Relaxed structures from a DFT study of N at the Σ9 (221)[1-10] symmetric tilt grain boundary in fcc Rh

They can include metastable forms and reference structures, such as a clean host or a free molecule. Learned potentials proposed many of the starting structures, and made any amorphous part.

A slab (NRh152, net moment 5.5 μB), relaxed in r2SCAN with the first 24 atoms held:
153
Lattice="5.3749 8.0623 0 -5.3749 8.0623 0 0 0 36.47" pbc="T T F"
Rh -0.674 2.498 16.539
Rh -3.361 10.56 16.539
Rh -0.673 10.56 16.539
Rh 2.014 10.56 16.539
Rh -4.705 8.234 17.149
Rh -2.017 8.234 17.149
Rh 0.67 8.234 17.149
Rh 3.358 8.234 17.149
Rh -3.361 6.07 17.683
Rh -0.674 6.07 17.683
Rh 2.014 6.069 17.683
Rh -0.673 14.132 17.683
Rh 0.67 2.067 18.78
Rh -2.017 10.13 18.78
Rh 0.67 10.13 18.78
Rh 3.358 10.13 18.78
Rh -0.674 4.225 19.342
Rh 2.014 4.225 19.342
Rh -0.673 12.287 19.342
Rh 2.014 12.287 19.342
Rh -2.017 6.571 19.915
Rh 0.67 6.571 19.915
Rh 3.358 6.571 19.915
Rh 0.67 14.633 19.915
Rh -3.364 5.971 6.501
Rh -0.677 5.971 6.501
Rh 2.011 5.971 6.501
Rh -0.677 14.034 6.501
Rh -2.021 3.79 7.076
Rh 0.667 3.79 7.076
Rh -2.021 11.853 7.076
Rh 0.667 11.853 7.076
Rh -0.677 1.585 7.683
Rh -3.364 9.647 7.683
Rh -0.677 9.647 7.682
Rh 2.011 9.647 7.682
Rh -4.706 7.412 8.237
Rh -2.019 7.412 8.237
Rh 0.669 7.412 8.237
Rh 3.356 7.412 8.237
Rh -3.36 5.15 8.934
Rh -0.673 5.15 8.934
Rh 2.015 5.15 8.934
Rh -0.673 13.212 8.934
Rh 0.672 2.882 9.569
Rh -2.016 10.944 9.569
Rh 0.672 10.944 9.569
Rh 3.359 10.944 9.569
Rh -3.36 8.7 10.166
Rh -0.673 8.699 10.166
Rh 2.015 8.7 10.166
Rh 4.702 8.7 10.166
Rh -2.017 6.474 10.823
Rh 0.67 6.474 10.823
Rh 3.358 6.474 10.823
Rh 0.67 14.537 10.823
Rh -0.675 4.232 11.431
Rh 2.013 4.231 11.431
Rh -0.675 12.294 11.431
Rh 2.013 12.294 11.431
Rh 0.669 2.007 12.082
Rh -2.018 10.069 12.082
Rh 0.669 10.069 12.081
Rh 3.357 10.069 12.082
Rh -3.361 7.854 12.704
Rh -0.673 7.854 12.704
Rh 2.014 7.854 12.704
Rh 4.702 7.854 12.704
Rh -2.018 5.595 13.331
Rh 0.67 5.595 13.331
Rh 3.357 5.595 13.331
Rh 0.67 13.658 13.331
Rh -0.675 3.348 13.989
Rh 2.013 3.348 13.989
Rh -0.675 11.41 13.989
Rh 2.012 11.41 13.989
Rh 0.669 1.122 14.62
Rh -2.018 9.185 14.62
Rh 0.669 9.184 14.62
Rh 3.357 9.184 14.62
Rh -3.362 6.948 15.224
Rh -0.675 6.948 15.224
Rh 2.013 6.948 15.224
Rh -0.675 15.011 15.224
Rh -2.019 4.691 15.861
Rh 0.669 4.691 15.861
Rh -2.019 12.753 15.861
Rh 0.669 12.753 15.862
Rh -3.361 8.753 20.607
Rh -0.674 8.753 20.609
Rh 2.011 8.753 20.609
Rh 4.7 8.752 20.607
Rh 3.356 11.004 21.25
Rh 0.67 2.942 21.25
Rh -2.018 11.005 21.25
Rh 0.669 11.006 21.251
Rh -3.361 5.188 21.847
Rh -0.675 13.25 21.847
Rh -0.674 5.187 21.854
Rh 2.013 5.187 21.854
Rh -4.707 7.409 22.476
Rh -2.018 7.409 22.477
Rh 0.668 7.41 22.485
Rh 3.354 7.409 22.477
Rh -0.678 1.585 23.141
Rh -3.358 9.648 23.14
Rh -0.672 9.652 23.145
Rh 2.011 9.651 23.143
Rh 0.669 3.845 23.752
Rh -2.023 3.851 23.767
Rh -2.011 11.914 23.766
Rh 0.67 11.916 23.764
Rh -3.362 6.071 24.386
Rh -0.672 6.068 24.39
Rh 2.011 6.067 24.391
Rh -0.675 14.135 24.385
Rh -4.706 8.295 25.039
Rh -2.02 8.293 25.046
Rh 3.357 8.293 25.047
Rh 0.669 8.291 25.051
Rh -0.665 2.483 25.634
Rh -3.369 10.545 25.634
Rh -0.678 10.533 25.649
Rh 2.018 10.532 25.649
Rh -2.01 4.705 26.3
Rh 0.67 4.715 26.312
Rh -2.023 12.767 26.3
Rh 0.67 12.765 26.293
Rh -3.356 6.948 26.9
Rh -0.669 6.945 26.913
Rh 2.01 6.945 26.912
Rh -0.677 15.01 26.9
Rh 0.671 1.15 27.53
Rh -2.008 9.204 27.541
Rh 0.671 9.208 27.543
Rh 3.349 9.204 27.541
Rh -0.672 3.414 28.217
Rh 2.009 3.414 28.217
Rh -0.676 11.464 28.215
Rh 2.013 11.464 28.215
Rh -2.08 5.615 28.776
Rh 3.414 5.615 28.776
Rh 0.667 13.71 28.786
Rh 0.667 5.544 28.926
Rh -3.357 7.851 29.391
Rh 4.691 7.852 29.39
Rh -0.719 7.848 29.541
Rh 2.053 7.846 29.54
Rh 0.667 1.983 29.957
Rh -2.015 10.035 29.962
Rh 3.349 10.034 29.962
Rh 0.668 10.124 29.978
N 0.666 6.826 30.314

A slab (NRh152, net moment 6.2 μB), relaxed in r2SCAN with the first 24 atoms held:
153
Lattice="5.3749 8.0623 0 -5.3749 8.0623 0 0 0 36.47" pbc="T T F"
Rh -0.674 2.498 16.539
Rh -3.361 10.56 16.539
Rh -0.673 10.56 16.539
Rh 2.014 10.56 16.539
Rh -4.705 8.234 17.149
Rh -2.017 8.234 17.149
Rh 0.67 8.234 17.149
Rh 3.358 8.234 17.149
Rh -3.361 6.07 17.683
Rh -0.674 6.07 17.683
Rh 2.014 6.069 17.683
Rh -0.673 14.132 17.683
Rh 0.67 2.067 18.78
Rh -2.017 10.13 18.78
Rh 0.67 10.13 18.78
Rh 3.358 10.13 18.78
Rh -0.674 4.225 19.342
Rh 2.014 4.225 19.342
Rh -0.673 12.287 19.342
Rh 2.014 12.287 19.342
Rh -2.017 6.571 19.915
Rh 0.67 6.571 19.915
Rh 3.358 6.571 19.915
Rh 0.67 14.633 19.915
Rh -3.366 5.97 6.499
Rh -0.678 5.97 6.499
Rh 2.009 5.97 6.499
Rh -0.678 14.032 6.499
Rh -2.022 3.789 7.074
Rh 0.666 3.789 7.074
Rh -2.022 11.851 7.074
Rh 0.666 11.851 7.074
Rh -0.678 1.584 7.681
Rh -3.365 9.646 7.681
Rh -0.678 9.646 7.681
Rh 2.009 9.646 7.681
Rh -4.707 7.41 8.235
Rh -2.02 7.41 8.235
Rh 0.668 7.41 8.235
Rh 3.355 7.411 8.235
Rh -3.361 5.149 8.932
Rh -0.674 5.149 8.932
Rh 2.014 5.149 8.932
Rh -0.674 13.211 8.932
Rh 0.671 2.881 9.568
Rh -2.017 10.943 9.567
Rh 0.67 10.943 9.568
Rh 3.358 10.943 9.568
Rh -3.361 8.698 10.164
Rh -0.674 8.698 10.165
Rh 2.014 8.698 10.165
Rh 4.701 8.698 10.164
Rh -2.018 6.473 10.821
Rh 0.669 6.473 10.821
Rh 3.357 6.473 10.821
Rh 0.669 14.535 10.821
Rh -0.676 4.231 11.43
Rh 2.012 4.231 11.43
Rh -0.676 12.293 11.43
Rh 2.012 12.293 11.43
Rh 0.669 2.006 12.08
Rh -2.019 10.069 12.08
Rh 0.669 10.069 12.08
Rh 3.356 10.069 12.08
Rh -3.361 7.853 12.703
Rh -0.674 7.853 12.702
Rh 2.013 7.853 12.703
Rh 4.701 7.853 12.703
Rh -2.018 5.595 13.33
Rh 0.669 5.595 13.33
Rh 3.357 5.595 13.33
Rh 0.669 13.657 13.33
Rh -0.676 3.347 13.988
Rh 2.012 3.347 13.988
Rh -0.676 11.409 13.988
Rh 2.012 11.409 13.988
Rh 0.669 1.122 14.62
Rh -2.019 9.184 14.62
Rh 0.669 9.184 14.619
Rh 3.356 9.184 14.62
Rh -3.363 6.948 15.224
Rh -0.675 6.948 15.223
Rh 2.012 6.948 15.223
Rh -0.675 15.01 15.224
Rh -2.019 4.691 15.861
Rh 0.668 4.691 15.861
Rh -2.019 12.753 15.861
Rh 0.669 12.753 15.861
Rh -3.362 8.756 20.608
Rh -0.674 8.755 20.61
Rh 2.013 8.754 20.611
Rh 4.701 8.756 20.608
Rh 0.67 2.943 21.258
Rh -2.017 11.006 21.252
Rh 0.67 11.007 21.252
Rh 3.356 11.006 21.252
Rh -3.361 5.189 21.849
Rh -0.674 5.188 21.846
Rh 2.014 5.188 21.847
Rh -0.673 13.251 21.849
Rh -4.705 7.411 22.482
Rh -2.017 7.41 22.48
Rh 0.67 7.41 22.481
Rh 3.357 7.409 22.48
Rh -0.677 1.589 23.141
Rh -3.355 9.652 23.141
Rh -0.67 9.654 23.145
Rh 2.014 9.654 23.145
Rh 0.673 3.849 23.76
Rh -2.018 3.854 23.766
Rh -2.011 11.916 23.767
Rh 0.672 11.916 23.768
Rh -3.36 6.069 24.389
Rh -0.675 6.073 24.386
Rh 2.018 6.073 24.386
Rh -0.671 14.132 24.39
Rh -4.702 8.289 25.04
Rh -2.014 8.298 25.042
Rh 0.671 8.292 25.047
Rh 3.358 8.297 25.042
Rh -0.661 2.473 25.65
Rh -3.367 10.535 25.651
Rh -0.671 10.538 25.653
Rh 2.018 10.538 25.654
Rh -2.015 4.705 26.305
Rh 0.673 4.719 26.259
Rh -2.012 12.767 26.305
Rh 0.675 12.764 26.308
Rh -3.353 6.949 26.901
Rh -0.663 6.932 26.914
Rh 2.012 6.933 26.914
Rh -0.673 15.01 26.9
Rh 0.674 1.121 27.529
Rh -2.01 9.22 27.547
Rh 0.674 9.201 27.535
Rh 3.361 9.22 27.546
Rh -0.725 3.406 28.223
Rh 2.072 3.406 28.224
Rh -0.659 11.477 28.254
Rh 2.007 11.476 28.255
Rh -2.062 5.669 28.793
Rh 3.405 5.669 28.793
Rh 0.673 13.72 28.797
Rh 0.673 5.673 28.9
Rh -0.687 7.839 29.405
Rh 2.028 7.839 29.405
Rh -3.358 7.877 29.401
Rh 4.702 7.877 29.399
N 0.673 3.829 29.533
Rh -1.953 9.999 30.009
Rh 0.673 10.027 29.973
Rh 3.298 9.996 30.01
Rh 0.671 1.965 30.074

A slab (NRh152, net moment 3.6 μB), relaxed in r2SCAN with the first 24 atoms held:
153
Lattice="5.3749 8.0623 0 -5.3749 8.0623 0 0 0 36.47" pbc="T T F"
Rh -0.674 2.498 16.539
Rh -3.361 10.56 16.539
Rh -0.673 10.56 16.539
Rh 2.014 10.56 16.539
Rh -4.705 8.234 17.149
Rh -2.017 8.234 17.149
Rh 0.67 8.234 17.149
Rh 3.358 8.234 17.149
Rh -3.361 6.07 17.683
Rh -0.674 6.07 17.683
Rh 2.014 6.069 17.683
Rh -0.673 14.132 17.683
Rh 0.67 2.067 18.78
Rh -2.017 10.13 18.78
Rh 0.67 10.13 18.78
Rh 3.358 10.13 18.78
Rh -0.674 4.225 19.342
Rh 2.014 4.225 19.342
Rh -0.673 12.287 19.342
Rh 2.014 12.287 19.342
Rh -2.017 6.571 19.915
Rh 0.67 6.571 19.915
Rh 3.358 6.571 19.915
Rh 0.67 14.633 19.915
N 0.67 6.226 5.341
Rh -0.731 5.981 6.421
Rh 2.069 5.981 6.421
Rh -3.372 5.967 6.497
Rh -0.666 14.032 6.498
Rh 0.666 3.742 7.086
Rh -2.033 3.773 7.068
Rh -2.008 11.835 7.066
Rh 0.665 11.848 7.08
Rh -0.683 1.578 7.683
Rh -3.356 9.642 7.682
Rh -0.669 9.64 7.695
Rh 2.006 9.641 7.694
Rh -4.704 7.406 8.237
Rh -2.013 7.419 8.23
Rh 3.351 7.419 8.229
Rh 0.668 7.424 8.29
Rh -3.355 5.149 8.932
Rh -0.667 5.148 8.922
Rh 2.009 5.148 8.922
Rh -0.678 13.212 8.932
Rh 0.672 2.888 9.561
Rh -2.018 10.949 9.568
Rh 0.672 10.941 9.574
Rh 3.362 10.949 9.569
Rh -3.365 8.7 10.171
Rh -0.68 8.7 10.177
Rh 2.022 8.7 10.177
Rh 4.707 8.7 10.171
Rh -2.018 6.472 10.816
Rh 0.671 6.467 10.825
Rh 3.359 6.471 10.815
Rh 0.67 14.535 10.82
Rh -0.677 4.226 11.442
Rh 2.016 4.226 11.443
Rh -0.674 12.293 11.43
Rh 2.014 12.293 11.43
Rh 0.67 2.003 12.075
Rh -2.014 10.068 12.08
Rh 0.67 10.069 12.085
Rh 3.354 10.067 12.08
Rh -3.361 7.853 12.705
Rh -0.673 7.851 12.705
Rh 2.014 7.851 12.705
Rh 4.702 7.852 12.705
Rh -2.018 5.596 13.328
Rh 0.67 5.597 13.332
Rh 3.358 5.596 13.329
Rh 0.67 13.657 13.33
Rh -0.673 3.349 13.985
Rh 2.011 3.349 13.985
Rh -0.674 11.41 13.989
Rh 2.013 11.409 13.989
Rh 0.67 1.122 14.625
Rh -2.018 9.184 14.621
Rh 0.669 9.184 14.623
Rh 3.358 9.184 14.621
Rh -3.362 6.947 15.224
Rh -0.675 6.947 15.224
Rh 2.013 6.947 15.224
Rh -0.675 15.008 15.223
Rh -2.019 4.691 15.861
Rh 0.669 4.691 15.864
Rh -2.017 12.753 15.861
Rh 0.669 12.752 15.861
Rh -3.363 8.754 20.608
Rh -0.675 8.754 20.608
Rh 2.012 8.754 20.608
Rh 4.7 8.754 20.608
Rh 0.668 2.944 21.25
Rh -2.019 11.006 21.251
Rh 0.668 11.006 21.251
Rh 3.356 11.006 21.251
Rh -3.362 5.187 21.848
Rh -0.675 5.188 21.848
Rh 2.013 5.188 21.848
Rh -0.675 13.25 21.848
Rh -4.707 7.409 22.48
Rh -2.019 7.41 22.479
Rh 0.668 7.41 22.48
Rh 3.356 7.41 22.479
Rh -0.674 1.592 23.141
Rh -3.362 9.654 23.141
Rh -0.674 9.654 23.141
Rh 2.013 9.654 23.141
Rh -2.017 3.853 23.765
Rh 0.67 3.853 23.765
Rh -2.018 11.916 23.765
Rh 0.67 11.916 23.765
Rh -3.362 6.069 24.387
Rh -0.675 6.068 24.387
Rh 2.012 6.068 24.387
Rh -0.675 14.131 24.387
Rh -4.707 8.291 25.04
Rh -2.019 8.291 25.04
Rh 0.668 8.291 25.04
Rh 3.356 8.291 25.04
Rh -0.674 2.473 25.647
Rh -3.361 10.535 25.647
Rh -0.674 10.535 25.647
Rh 2.013 10.535 25.647
Rh -2.017 4.698 26.303
Rh 0.67 4.698 26.303
Rh -2.017 12.761 26.303
Rh 0.67 12.761 26.303
Rh -3.36 6.942 26.902
Rh -0.673 6.941 26.902
Rh 2.014 6.941 26.902
Rh -0.673 15.004 26.902
Rh 0.67 1.148 27.536
Rh -2.018 9.21 27.536
Rh 0.67 9.21 27.536
Rh 3.358 9.21 27.536
Rh -0.676 3.41 28.233
Rh 2.012 3.41 28.232
Rh -0.676 11.472 28.233
Rh 2.012 11.472 28.232
Rh -2.022 5.645 28.789
Rh 0.666 5.645 28.789
Rh 3.353 5.645 28.788
Rh 0.666 13.707 28.788
Rh -3.365 7.851 29.395
Rh -0.678 7.851 29.395
Rh 2.01 7.851 29.395
Rh 4.697 7.851 29.395
Rh 0.666 1.97 29.969
Rh -2.022 10.032 29.969
Rh 0.666 10.032 29.969
Rh 3.353 10.032 29.969
